Relaxed structures from a DFT study of CH3CH2CHC adsorbed on Co/Si-terminated CoSi2(110)

They can include metastable forms and reference structures, such as a clean host or a free molecule. Learned potentials proposed many of the starting structures, and made any amorphous part.

A slab (C4Co30H6Si60), relaxed in rev-vdW-DF2 with the first 54 atoms held:
100
Lattice="11.3475 0 0 -3.7825 10.6985 0 0 0 25" pbc="T T F"
Co 0 0 6
Si 6.935 0.446 6
Si 9.456 1.337 6
Co 5.043 1.783 6
Si 0.63 2.229 6
Si 3.152 3.12 6
Co -1.261 3.566 6
Si 5.674 4.012 6
Si 8.195 4.904 6
Co 3.783 5.349 6
Si -0.63 5.795 6
Si 1.891 6.687 6
Co -2.522 7.132 6
Si 4.413 7.578 6
Si 6.935 8.47 6
Co 2.522 8.915 6
Si -1.891 9.361 6
Si 0.63 10.253 6
Si 1.261 0.446 7.891
Co 8.195 0.892 7.891
Si 3.783 1.337 7.891
Si 6.304 2.229 7.891
Co 1.891 2.675 7.891
Si 8.826 3.12 7.891
Si 0 4.012 7.891
Co 6.935 4.458 7.891
Si 2.522 4.904 7.891
Si 5.043 5.795 7.891
Co 0.63 6.241 7.891
Si 7.565 6.687 7.891
Si -1.261 7.578 7.891
Co 5.674 8.024 7.891
Si 1.261 8.47 7.891
Si 3.782 9.361 7.891
Co -0.63 9.807 7.891
Si 6.304 10.253 7.891
Co 0 0 9.783
Si 6.935 0.446 9.783
Si 9.456 1.337 9.783
Co 5.043 1.783 9.783
Si 0.63 2.229 9.783
Si 3.152 3.12 9.783
Co -1.261 3.566 9.783
Si 5.674 4.012 9.783
Si 8.195 4.904 9.783
Co 3.783 5.349 9.783
Si -0.63 5.795 9.783
Si 1.891 6.687 9.783
Co -2.522 7.132 9.783
Si 4.413 7.578 9.783
Si 6.935 8.47 9.783
Co 2.522 8.915 9.783
Si -1.891 9.361 9.783
Si 0.63 10.253 9.783
Co 1.861 2.645 11.601
Co 6.981 4.481 11.623
Co 5.628 8.001 11.622
Co -0.601 9.837 11.601
Si 1.253 0.411 11.706
Co 8.196 0.892 11.695
Si 3.789 1.373 11.705
Si 6.301 2.271 11.691
Si 8.827 3.125 11.67
Si -0.002 4.016 11.708
Si 2.51 4.867 11.717
Si 5.049 5.765 11.693
Co 0.629 6.241 11.657
Si 7.56 6.718 11.694
Si -1.251 7.615 11.718
Si 1.261 8.466 11.706
Si 3.781 9.357 11.67
Si 6.307 10.21 11.691
Si 6.812 0.514 13.521
Si 9.578 1.269 13.521
Co 10.047 3.526 13.508
Co 3.886 5.144 13.549
Co 2.559 8.957 13.507
Co 4.999 1.98 13.577
Si 0.62 2.152 13.56
Si 2.926 3.028 13.603
Si 5.933 4.101 13.635
Si 8.227 5.012 13.612
Si -0.715 5.849 13.555
Si 1.972 6.638 13.554
Co 8.722 7.336 13.551
Si 4.38 7.47 13.607
Si 6.676 8.382 13.633
Si -1.666 9.452 13.605
Si 0.641 10.331 13.561
Co 7.609 10.503 13.577
C 0.632 6.222 14.824
C 0.663 6.145 16.167
H 2.639 6.92 16.429
H 2.779 4.426 16.718
H -0.245 5.834 16.706
C 1.872 6.387 17.015
C 2.45 5.067 17.55
H 1.598 7.037 17.865
H 1.7 4.508 18.13
H 3.314 5.258 18.202

A slab (C4Co30H6Si60), relaxed in rev-vdW-DF2 with the first 54 atoms held:
100
Lattice="11.3475 0 0 -3.7825 10.6985 0 0 0 25" pbc="T T F"
Co 0 0 6
Si 6.935 0.446 6
Si 9.456 1.337 6
Co 5.043 1.783 6
Si 0.63 2.229 6
Si 3.152 3.12 6
Co -1.261 3.566 6
Si 5.674 4.012 6
Si 8.195 4.904 6
Co 3.783 5.349 6
Si -0.63 5.795 6
Si 1.891 6.687 6
Co -2.522 7.132 6
Si 4.413 7.578 6
Si 6.935 8.47 6
Co 2.522 8.915 6
Si -1.891 9.361 6
Si 0.63 10.253 6
Si 1.261 0.446 7.891
Co 8.195 0.892 7.891
Si 3.783 1.337 7.891
Si 6.304 2.229 7.891
Co 1.891 2.675 7.891
Si 8.826 3.12 7.891
Si 0 4.012 7.891
Co 6.935 4.458 7.891
Si 2.522 4.904 7.891
Si 5.043 5.795 7.891
Co 0.63 6.241 7.891
Si 7.565 6.687 7.891
Si -1.261 7.578 7.891
Co 5.674 8.024 7.891
Si 1.261 8.47 7.891
Si 3.782 9.361 7.891
Co -0.63 9.807 7.891
Si 6.304 10.253 7.891
Co 0 0 9.783
Si 6.935 0.446 9.783
Si 9.456 1.337 9.783
Co 5.043 1.783 9.783
Si 0.63 2.229 9.783
Si 3.152 3.12 9.783
Co -1.261 3.566 9.783
Si 5.674 4.012 9.783
Si 8.195 4.904 9.783
Co 3.783 5.349 9.783
Si -0.63 5.795 9.783
Si 1.891 6.687 9.783
Co -2.522 7.132 9.783
Si 4.413 7.578 9.783
Si 6.935 8.47 9.783
Co 2.522 8.915 9.783
Si -1.891 9.361 9.783
Si 0.63 10.253 9.783
Co 8.181 0.9 11.615
Co 6.933 4.447 11.638
Co 5.669 8.034 11.627
Co -0.617 9.82 11.623
Si 1.254 0.424 11.7
Si 3.815 1.332 11.708
Si 6.284 2.219 11.71
Co 1.899 2.67 11.672
Si 8.847 3.116 11.712
Si -0.007 4.02 11.695
Si 2.521 4.92 11.681
Si 5.04 5.802 11.684
Co 0.626 6.259 11.655
Si 7.564 6.686 11.697
Si -1.294 7.592 11.709
Si 1.287 8.484 11.707
Si 3.762 9.358 11.7
Si 6.311 10.27 11.701
Si 0.61 2.22 13.512
Si 3.225 3.155 13.488
Si 5.675 4.019 13.544
Si 8.159 4.888 13.547
Co 3.782 5.388 13.536
Si -0.644 5.806 13.521
Si 1.911 6.733 13.525
Si 4.411 7.625 13.549
Si 6.874 8.453 13.55
Si 7.236 0.42 13.569
Si 9.454 1.336 13.627
Co -1.251 3.58 13.58
Co 8.792 7.117 13.577
Co 2.513 8.969 13.639
Si -1.897 9.346 13.618
Si 0.41 10.033 13.587
Co -3.779 10.688 13.567
Co 5.054 1.804 13.668
C 5.631 0.109 14.536
C 5.379 1.001 15.624
H 3.321 0.491 16.004
H 6.253 1.492 16.074
H 3.469 2.972 16.428
C 4.187 0.918 16.539
C 3.812 2.25 17.186
H 4.444 0.193 17.338
H 4.673 2.696 17.706
H 3.004 2.115 17.919

A slab (C4Co30H6Si60), relaxed in rev-vdW-DF2 with the first 54 atoms held:
100
Lattice="11.3475 0 0 -3.7825 10.6985 0 0 0 25" pbc="T T F"
Co 0 0 6
Si 6.935 0.446 6
Si 9.456 1.337 6
Co 5.043 1.783 6
Si 0.63 2.229 6
Si 3.152 3.12 6
Co -1.261 3.566 6
Si 5.674 4.012 6
Si 8.195 4.904 6
Co 3.783 5.349 6
Si -0.63 5.795 6
Si 1.891 6.687 6
Co -2.522 7.132 6
Si 4.413 7.578 6
Si 6.935 8.47 6
Co 2.522 8.915 6
Si -1.891 9.361 6
Si 0.63 10.253 6
Si 1.261 0.446 7.891
Co 8.195 0.892 7.891
Si 3.783 1.337 7.891
Si 6.304 2.229 7.891
Co 1.891 2.675 7.891
Si 8.826 3.12 7.891
Si 0 4.012 7.891
Co 6.935 4.458 7.891
Si 2.522 4.904 7.891
Si 5.043 5.795 7.891
Co 0.63 6.241 7.891
Si 7.565 6.687 7.891
Si -1.261 7.578 7.891
Co 5.674 8.024 7.891
Si 1.261 8.47 7.891
Si 3.782 9.361 7.891
Co -0.63 9.807 7.891
Si 6.304 10.253 7.891
Co 0 0 9.783
Si 6.935 0.446 9.783
Si 9.456 1.337 9.783
Co 5.043 1.783 9.783
Si 0.63 2.229 9.783
Si 3.152 3.12 9.783
Co -1.261 3.566 9.783
Si 5.674 4.012 9.783
Si 8.195 4.904 9.783
Co 3.783 5.349 9.783
Si -0.63 5.795 9.783
Si 1.891 6.687 9.783
Co -2.522 7.132 9.783
Si 4.413 7.578 9.783
Si 6.935 8.47 9.783
Co 2.522 8.915 9.783
Si -1.891 9.361 9.783
Si 0.63 10.253 9.783
Co 1.873 2.679 11.632
Co 6.922 4.45 11.598
Co 0.661 6.246 11.615
Si 1.263 0.454 11.663
Co 8.205 0.913 11.662
Si 3.775 1.343 11.69
Si 6.28 2.229 11.706
Si 8.828 3.153 11.703
Si -0.014 4.035 11.695
Si 2.528 4.902 11.683
Si 5.04 5.796 11.716
Si 7.577 6.666 11.723
Si -1.243 7.558 11.684
Co 5.688 8.019 11.655
Si 1.257 8.471 11.674
Si 3.798 9.362 11.706
Co -0.656 9.803 11.662
Si 6.308 10.246 11.709
Co 0.063 0.049 13.511
Si 6.894 0.446 13.497
Si 9.523 1.412 13.51
Co 3.756 5.276 13.532
Si 7.027 8.448 13.544
Co 2.464 8.929 13.518
Si 0.61 10.271 13.53
Co 5.005 1.796 13.578
Si 0.596 2.298 13.559
Si 3.087 3.08 13.553
Co -1.292 3.704 13.579
Si 5.708 4.025 13.557
Si 8.035 4.843 13.586
Si -0.405 5.848 13.618
Si 1.913 6.677 13.602
Co -2.399 6.984 13.551
Si 4.387 7.56 13.566
Si -1.915 9.27 13.582
C 5.711 8.042 14.826
C 5.672 8.199 16.162
H 3.695 7.439 16.459
H 6.568 8.57 16.683
H 3.573 9.941 16.705
C 4.471 7.979 17.026
C 3.909 9.313 17.544
H 4.752 7.344 17.885
H 4.671 9.876 18.104
H 3.052 9.141 18.211

A slab (C4Co30H6Si60), relaxed in rev-vdW-DF2 with the first 54 atoms held:
100
Lattice="11.3475 0 0 -3.7825 10.6985 0 0 0 25" pbc="T T F"
Co 0 0 6
Si 6.935 0.446 6
Si 9.456 1.337 6
Co 5.043 1.783 6
Si 0.63 2.229 6
Si 3.152 3.12 6
Co -1.261 3.566 6
Si 5.674 4.012 6
Si 8.195 4.904 6
Co 3.783 5.349 6
Si -0.63 5.795 6
Si 1.891 6.687 6
Co -2.522 7.132 6
Si 4.413 7.578 6
Si 6.935 8.47 6
Co 2.522 8.915 6
Si -1.891 9.361 6
Si 0.63 10.253 6
Si 1.261 0.446 7.891
Co 8.195 0.892 7.891
Si 3.783 1.337 7.891
Si 6.304 2.229 7.891
Co 1.891 2.675 7.891
Si 8.826 3.12 7.891
Si 0 4.012 7.891
Co 6.935 4.458 7.891
Si 2.522 4.904 7.891
Si 5.043 5.795 7.891
Co 0.63 6.241 7.891
Si 7.565 6.687 7.891
Si -1.261 7.578 7.891
Co 5.674 8.024 7.891
Si 1.261 8.47 7.891
Si 3.782 9.361 7.891
Co -0.63 9.807 7.891
Si 6.304 10.253 7.891
Co 0 0 9.783
Si 6.935 0.446 9.783
Si 9.456 1.337 9.783
Co 5.043 1.783 9.783
Si 0.63 2.229 9.783
Si 3.152 3.12 9.783
Co -1.261 3.566 9.783
Si 5.674 4.012 9.783
Si 8.195 4.904 9.783
Co 3.783 5.349 9.783
Si -0.63 5.795 9.783
Si 1.891 6.687 9.783
Co -2.522 7.132 9.783
Si 4.413 7.578 9.783
Si 6.935 8.47 9.783
Co 2.522 8.915 9.783
Si -1.891 9.361 9.783
Si 0.63 10.253 9.783
Co 1.888 2.679 11.62
Co 6.935 4.458 11.639
Co 0.632 6.234 11.623
Si 1.256 0.447 11.715
Co 8.179 0.896 11.655
Si 3.781 1.335 11.711
Si 6.299 2.234 11.675
Si 8.838 3.126 11.694
Si -0.011 4.006 11.705
Si 2.533 4.907 11.704
Si 5.032 5.789 11.693
Si 7.571 6.682 11.676
Si -1.26 7.58 11.712
Co 5.691 8.02 11.656
Si 1.263 8.467 11.712
Si 3.792 9.361 11.673
Co -0.631 9.807 11.653
Si 6.296 10.254 11.674
Co 11.27 0.026 13.534
Si 9.424 1.36 13.531
Co 5.076 1.849 13.53
Si 0.658 2.242 13.537
Si 3.119 3.109 13.535
Si 5.686 4.049 13.542
Si 8.186 4.868 13.541
Si -0.603 5.806 13.535
Si 1.869 6.675 13.535
Co 8.792 7.071 13.532
Si 4.438 7.554 13.528
Co 2.596 8.89 13.531
Si 0.673 10.263 13.549
Si 6.901 0.438 13.567
Co 10.086 3.564 13.582
Co 3.785 5.348 13.581
Si 6.968 8.481 13.57
Si -1.932 9.348 13.552
C -0.638 9.825 14.832
C -0.655 9.909 16.175
H 1.418 10.365 16.44
H 3.939 1.83 16.633
H -1.576 9.646 16.717
C 0.479 10.406 17.017
C 4.009 1.148 17.494
H 0.602 9.747 17.893
H 3.068 1.222 18.06
H 4.828 1.491 18.142
